Relaxed structures: RuO2 on Ge(111)

The contact is strained to fit the semiconductor's face, in one or more orientations, and the learned potential PET-MAD chose the terminations. DFT then relaxed each cell, with the semiconductor's middle held.

A periodic cell with two interfaces (Ge100O82Ru32), relaxed in r2SCAN:
214
Lattice="-2.0067 10.4269 0 -8.0266 -6.9512 0 1.7217 7.6315 34.6639" pbc="T T T"
Ge -6.02 -3.476 1.229
Ge -8.027 0 1.229
Ge -4.013 0 1.229
Ge -6.02 3.476 1.229
Ge -2.007 3.476 1.229
Ge -4.013 6.951 1.229
Ge -2.007 10.427 1.229
Ge -8.027 -2.317 2.048
Ge -4.013 -2.317 2.048
Ge -6.02 1.159 2.048
Ge -2.007 1.159 2.048
Ge -8.027 4.634 2.048
Ge -4.013 4.634 2.048
Ge -2.007 8.11 2.048
Ge -8.027 -2.317 4.506
Ge -4.013 -2.317 4.506
Ge -6.02 1.158 4.506
Ge -2.007 1.159 4.506
Ge -8.027 4.634 4.506
Ge -4.013 4.634 4.506
Ge -2.007 8.11 4.506
Ge -6.02 -1.159 5.325
Ge -8.027 2.317 5.325
Ge -4.013 2.317 5.325
Ge 0 2.317 5.325
Ge -6.02 5.793 5.325
Ge -2.007 5.793 5.325
Ge -4.013 9.268 5.325
Ge -6.05 5.8 7.72
Ge -7.896 2.301 7.842
Ge -3.889 2.348 7.786
Ge -0.039 2.316 7.773
Ge -1.926 5.743 7.781
Ge -3.948 9.293 7.81
Ge -5.978 -1.147 7.86
Ge -3.997 6.914 8.328
Ge -6.064 -3.53 8.59
Ge -5.842 3.557 8.626
Ge -1.885 10.421 8.606
Ge -3.937 -0.014 8.726
Ge -7.959 0.016 8.81
Ge -1.933 3.478 8.766
O -4.42 6.76 10.091
Ge -2.762 2.185 11.1
Ge -8.083 6.649 11.113
Ge -2.118 10.439 11.143
Ge -4.462 -0.769 11.165
Ge -7.254 1.179 11.206
Ge -5.643 4.223 11.151
Ge -0.895 5.006 11.168
Ge -3.545 7.302 11.47
O -1.142 1.415 11.623
O -6.668 5.682 11.642
O -1.992 6.564 11.618
O -3.235 9.076 11.584
O -5.603 -2.108 11.658
O -5.616 0.573 11.667
O -6.819 2.958 11.666
O -2.208 3.881 11.77
O -7.126 -3.875 12.583
O -3.632 -0.499 12.744
O -4.698 4.63 12.671
O -1.192 10.73 12.663
O -8.136 1.245 12.786
O -3.591 2.157 12.808
O -0.146 5.505 12.806
O -4.622 7.367 12.835
Ru -2.356 12.171 13.532
Ru -6.503 -2.151 13.576
Ru -4.856 0.887 13.604
Ru -7.587 2.998 13.582
Ru -3.047 3.881 13.594
Ru -5.903 6.013 13.592
Ru -1.335 6.885 13.621
Ru -4.024 9.147 13.621
O -6.017 -0.436 14.346
O -1.452 3.159 14.324
O -7.084 4.735 14.328
O -2.549 5.621 14.348
O -6.968 7.467 14.337
O -3.51 10.887 14.336
O -5.997 2.274 14.354
O -2.462 8.339 14.353
O -7.424 -2.163 15.325
O -8.477 3.042 15.343
O -5.057 6.381 15.344
O -4.933 9.147 15.348
O -1.508 12.513 15.296
O -4.03 1.215 15.36
O -3.96 3.912 15.353
O -0.528 7.261 15.365
Ru -6.912 -0.423 16.11
Ru -5.18 2.63 16.127
Ru -0.635 3.503 16.083
Ru -7.95 4.785 16.105
Ru -3.432 5.649 16.117
Ru -6.161 7.824 16.108
Ru -1.663 8.693 16.128
Ru -4.404 10.895 16.11
O -5.292 -1.166 16.866
O -6.401 1.329 16.87
O -1.856 2.212 16.861
O -6.334 4.045 16.883
O -1.791 4.923 16.854
O -7.392 6.535 16.873
O -2.894 7.403 16.883
O -2.804 10.126 16.882
O -3.259 0.462 17.897
O -4.362 2.952 17.908
O 0.167 3.824 17.881
O -4.293 5.656 17.911
O 0.248 6.539 17.893
O -5.358 8.157 17.903
O -0.863 9.028 17.913
O -0.791 11.748 17.9
Ru -0.983 5.242 18.638
Ru -6.493 9.589 18.65
Ru -7.263 1.335 18.655
Ru -2.721 2.221 18.653
Ru -5.525 4.372 18.681
Ru -8.261 6.541 18.663
Ru -3.753 7.401 18.679
Ru -2.012 10.457 18.681
O -5.614 0.607 19.387
O -6.759 3.083 19.43
O -2.195 3.959 19.412
O -2.129 6.654 19.423
O -7.72 8.29 19.413
O -6.668 5.784 19.459
O -3.229 9.148 19.452
O -3.13 11.89 19.457
O -3.596 2.253 20.42
O -4.706 4.727 20.443
O -0.171 5.582 20.41
O -0.128 8.286 20.423
O -5.685 9.947 20.442
O -1.113 13.529 20.447
O -4.653 7.423 20.451
O -1.213 10.804 20.459
Ru -4.799 0.977 21.129
Ru -7.676 3.053 21.184
Ru -3.11 3.998 21.164
Ru -5.834 6.145 21.23
Ru -1.288 6.971 21.183
Ru -8.616 8.337 21.154
Ru -4.123 9.153 21.207
Ru -2.298 12.245 21.22
O -6.117 -0.284 21.863
O -5.987 2.372 21.913
O -2.569 5.716 21.985
O -2.493 8.356 22.023
O -1.464 3.241 22.09
O -7.093 4.796 22.143
O -6.999 7.557 22.055
O -3.538 10.911 22.097
O -3.975 3.991 22.956
O 0.608 4.915 23.05
O -4.061 1.324 23.056
O -5.096 6.466 23.09
O -0.482 7.25 23.095
O -0.534 9.946 23.084
O -4.848 9.125 23.168
O -1.549 12.563 23.173
Ge -6.761 -0.337 23.568
Ge -5.218 2.795 23.566
Ge -3.535 5.695 23.634
Ge -6.195 7.98 23.643
Ge -1.633 8.567 23.599
Ge -4.599 10.89 23.566
Ge -0.08 11.616 23.643
Ge -2.523 14.087 23.59
O -7.229 9.366 24.21
Ge -6.417 0.678 25.912
Ge -4.298 4.195 25.972
Ge -2.327 7.714 25.981
Ge -6.331 7.581 26.081
Ge -4.343 11.115 26.057
Ge -0.208 11.219 26.141
Ge -2.393 14.571 26.11
Ge -4.368 1.861 26.833
Ge -6.214 5.327 26.941
Ge -2.344 5.358 26.899
Ge -8.321 8.803 26.855
Ge -4.348 8.792 26.858
Ge -0.303 8.831 26.861
Ge -2.317 12.26 26.868
Ge -4.298 1.839 29.339
Ge -6.305 5.314 29.339
Ge -2.292 5.314 29.339
Ge -8.312 8.79 29.339
Ge -4.298 8.79 29.339
Ge -0.285 8.79 29.339
Ge -2.292 12.266 29.339
Ge -6.305 2.997 30.158
Ge -4.298 6.473 30.158
Ge -0.285 6.473 30.158
Ge -6.305 9.949 30.158
Ge -2.292 9.949 30.158
Ge -4.298 13.424 30.158
Ge -0.285 13.424 30.158
Ge -6.305 2.997 32.616
Ge -4.298 6.473 32.616
Ge -0.285 6.473 32.616
Ge -6.305 9.949 32.616
Ge -2.292 9.949 32.616
Ge -4.298 13.424 32.616
Ge -0.285 13.424 32.616
Ge -6.305 0.68 33.435
Ge -4.298 4.156 33.435
Ge -6.305 7.632 33.435
Ge -2.292 7.632 33.435
Ge -4.298 11.107 33.435
Ge -0.285 11.107 33.435
Ge -2.292 14.583 33.435

A periodic cell with two interfaces (Ge97O82Ru32), relaxed in r2SCAN:
211
Lattice="-2.0067 10.4269 0 -8.0266 -6.9512 0 1.9358 5.2329 34.2914" pbc="T T T"
Ge -6.02 -3.476 1.229
Ge -8.027 0 1.229
Ge -4.013 0 1.229
Ge -6.02 3.476 1.229
Ge -2.007 3.476 1.229
Ge -4.013 6.951 1.229
Ge -2.007 10.427 1.229
Ge -8.027 -2.317 2.048
Ge -4.013 -2.317 2.048
Ge -6.02 1.159 2.048
Ge -2.007 1.159 2.048
Ge -8.027 4.634 2.048
Ge -4.013 4.634 2.048
Ge -2.007 8.11 2.048
Ge -8.027 -2.317 4.506
Ge -4.013 -2.317 4.506
Ge -6.02 1.159 4.506
Ge -2.007 1.159 4.506
Ge -8.027 4.634 4.506
Ge -4.013 4.634 4.506
Ge -2.007 8.11 4.506
Ge -6.02 -1.158 5.325
Ge -2.007 -1.158 5.325
Ge -8.027 2.317 5.325
Ge -4.013 2.317 5.325
Ge 0 2.317 5.325
Ge -6.02 5.793 5.325
Ge -2.007 5.793 5.325
Ge -0.044 2.197 7.705
Ge -5.992 -1.219 7.803
Ge -8.019 2.322 7.794
Ge -3.994 2.362 7.842
Ge -6.104 5.828 7.786
Ge -3.953 9.493 7.765
Ge -1.772 5.557 7.852
Ge -6.142 -3.582 8.526
Ge -4.074 0.035 8.621
Ge -6.015 3.534 8.616
Ge -7.922 -0.042 8.673
Ge -4.412 7.338 8.706
Ge -1.924 10.444 8.733
Ge -1.918 3.272 8.839
O -3.027 6.252 8.961
Ge -6.157 -3.741 11.034
Ge -3.067 4.701 11.049
Ge -1.634 9.086 11.027
Ge -8.006 -0.84 11.08
Ge -4.49 0.452 11.113
Ge -1.294 1.654 11.092
Ge -6.417 3.333 11.081
Ge -4.874 7.632 11.134
O -7.406 -2.503 11.515
O -5.838 1.673 11.469
O -8.168 3.15 11.531
O -6.665 7.545 11.533
O -3.11 1.457 11.588
O -1.698 5.803 11.582
O -4.37 5.985 11.579
O -2.857 10.407 11.663
O -8.592 5.759 12.516
O -5.054 -0.361 12.617
O -7.778 0.02 12.631
O -6.241 4.291 12.59
O -4.733 8.64 12.618
O -1.222 2.587 12.676
O -3.517 3.996 12.715
O -2.026 8.364 12.727
Ru -8.068 3.996 13.444
Ru -4.548 -2.105 13.488
Ru -6.273 1.039 13.473
Ru -3.028 2.258 13.518
Ru 0.229 3.675 13.471
Ru -4.76 5.335 13.496
Ru -1.567 6.622 13.506
Ru -3.255 9.703 13.517
O -6.338 -2.32 14.225
O -2.512 0.578 14.247
O -4.822 2.006 14.244
O -7.529 2.346 14.227
O -1.018 4.949 14.244
O -6.03 6.652 14.23
O -1.821 10.707 14.231
O -3.338 6.346 14.262
O -4.43 -1.201 15.237
O -6.744 0.269 15.226
O -0.212 2.874 15.225
O -7.949 4.905 15.204
O -2.921 3.142 15.267
O -5.24 4.581 15.252
O -1.431 7.503 15.26
O -3.733 8.924 15.266
Ru -6.233 -1.45 16
Ru -2.977 -0.175 16.02
Ru -7.996 1.592 16.001
Ru -4.726 2.877 16.027
Ru -1.466 4.187 16.017
Ru -6.493 5.91 16.003
Ru -3.233 7.223 16.032
Ru -1.718 11.588 15.99
O -5.73 -3.164 16.762
O -1.522 0.871 16.762
O -4.225 1.169 16.777
O -6.538 2.602 16.779
O -0.015 5.225 16.764
O -2.715 5.519 16.784
O -5.04 6.935 16.783
O -1.215 9.882 16.767
O -3.418 -0.918 17.807
O -6.123 -0.593 17.794
O -1.908 3.445 17.806
O -4.612 3.74 17.813
O -6.935 5.161 17.795
O -0.409 7.796 17.795
O -3.107 8.086 17.815
O -1.605 12.441 17.785
Ru -1.41 1.729 18.546
Ru -4.667 0.422 18.567
Ru -6.427 3.457 18.573
Ru -3.163 4.782 18.575
Ru 0.097 6.087 18.551
Ru -8.174 6.511 18.55
Ru -4.916 7.8 18.57
Ru -1.66 9.136 18.565
O -3.211 1.455 19.317
O -5.913 1.75 19.345
O -8.229 3.194 19.343
O 0.608 4.366 19.302
O -1.706 5.833 19.329
O -4.425 6.092 19.349
O -6.716 7.533 19.327
O -2.914 10.454 19.332
O -5.118 -0.333 20.344
O -1.308 2.609 20.317
O -3.632 4.024 20.338
O -6.339 4.325 20.346
O -8.64 5.753 20.326
O 0.204 6.964 20.328
O -2.12 8.404 20.349
O -4.809 8.683 20.341
Ru 0.142 3.599 21.042
Ru -6.371 0.967 21.093
Ru -3.089 2.35 21.056
Ru -8.121 4.093 21.104
Ru -4.914 5.309 21.094
Ru -1.58 6.734 21.069
Ru -6.586 8.414 21.083
Ru -3.392 9.706 21.091
O -6.405 -2.31 21.884
O -2.628 0.616 21.901
O -4.903 2.041 21.931
O -1.059 4.998 21.874
O -6.111 6.678 21.907
O -7.625 2.332 21.969
O -3.402 6.359 21.96
O -1.919 10.755 21.958
O -2.964 3.233 22.936
O -4.482 -1.195 23.02
O -6.809 0.227 23.035
O -0.283 2.955 22.987
O -5.343 4.601 23.02
O -8.017 4.913 23.018
O -1.493 7.501 23.117
O -3.811 9.04 23.056
Ge -6.237 -1.441 23.449
Ge -1.559 4.227 23.412
Ge -3.285 7.412 23.364
Ge -4.71 2.989 23.468
Ge 0.004 8.468 23.534
Ge -1.753 11.734 23.465
Ge -3.119 -0.061 23.579
Ge -6.567 5.956 23.604
O -3.914 6.802 24.872
Ge 1.187 4.717 25.723
Ge -4.544 2.029 25.784
Ge -1.323 4.94 25.774
Ge -2.256 11.626 25.895
Ge 0.233 8.842 26.021
Ge -2.181 2.718 26.492
Ge -8.058 5.852 26.501
Ge -3.025 6.85 26.491
Ge -6.239 3.721 26.596
Ge -2.114 9.27 26.611
Ge -6.434 -0.11 26.925
Ge -6.091 2.916 28.966
Ge -2.078 2.916 28.966
Ge -8.098 6.391 28.966
Ge -4.084 6.391 28.966
Ge -0.071 6.391 28.966
Ge -6.091 9.867 28.966
Ge -2.078 9.867 28.966
Ge -6.091 0.599 29.786
Ge -4.084 4.074 29.786
Ge -0.071 4.074 29.786
Ge -6.091 7.55 29.786
Ge -2.078 7.55 29.786
Ge -4.084 11.026 29.786
Ge -0.071 11.026 29.786
Ge -6.091 0.599 32.243
Ge -4.084 4.074 32.243
Ge -0.071 4.074 32.243
Ge -6.091 7.55 32.243
Ge -2.078 7.55 32.243
Ge -4.084 11.026 32.243
Ge -0.071 11.026 32.243
Ge -6.091 -1.718 33.063
Ge -4.084 1.757 33.063
Ge -6.091 5.233 33.063
Ge -2.078 5.233 33.063
Ge -4.084 8.708 33.063
Ge -0.071 8.708 33.063
Ge -2.078 12.184 33.063
